Relaxed crystal structures

Ti3Zn2N (P4132), relaxed in r2SCAN:
{"group": "P4_132", "cell": {"a": 6.825}, "sites": [["Ti", "12d", 0.125, 0.2098, 0.4598], ["Zn", "8c", 0.0732, 0.0732, 0.0732], ["N", "4a", 0.375, 0.375, 0.375]]}

Sc3Ti5N8 (R-3m), relaxed in r2SCAN:
{"group": "R-3m", "cell": {"a": 6.103, "c": 15.004}, "sites": [["Sc", "9d", 0.5, 0, 0.5], ["Ti", "3a", 0, 0, 0], ["Ti", "3b", 0, 0, 0.5], ["Ti", "9e", 0.5, 0, 0], ["N", "6c", 0, 0, 0.2547], ["N", "18h", 0.1638, 0.8362, 0.5862]]}

Ga2Ti5N3 (R-3m), relaxed in r2SCAN:
{"group": "R-3m", "cell": {"a": 2.998, "c": 47.041}, "sites": [["Ga", "6c", 0, 0, 0.0961], ["Ti", "3a", 0, 0, 0], ["Ti", "6c", 0, 0, 0.1912], ["Ti", "6c", 0, 0, 0.283], ["N", "3b", 0, 0, 0.5], ["N", "6c", 0, 0, 0.3598]]}

Ti4SiN2 (Cmcm), relaxed in r2SCAN:
{"group": "Cmcm", "cell": {"a": 3.149, "b": 10.136, "c": 10.596}, "sites": [["Ti", "4a", 0, 0, 0], ["Ti", "4c", 0, 0.4185, 0.25], ["Ti", "8f", 0, 0.2629, 0.6061], ["Si", "4c", 0, 0.1081, 0.25], ["N", "8f", 0, 0.3652, 0.0615]]}
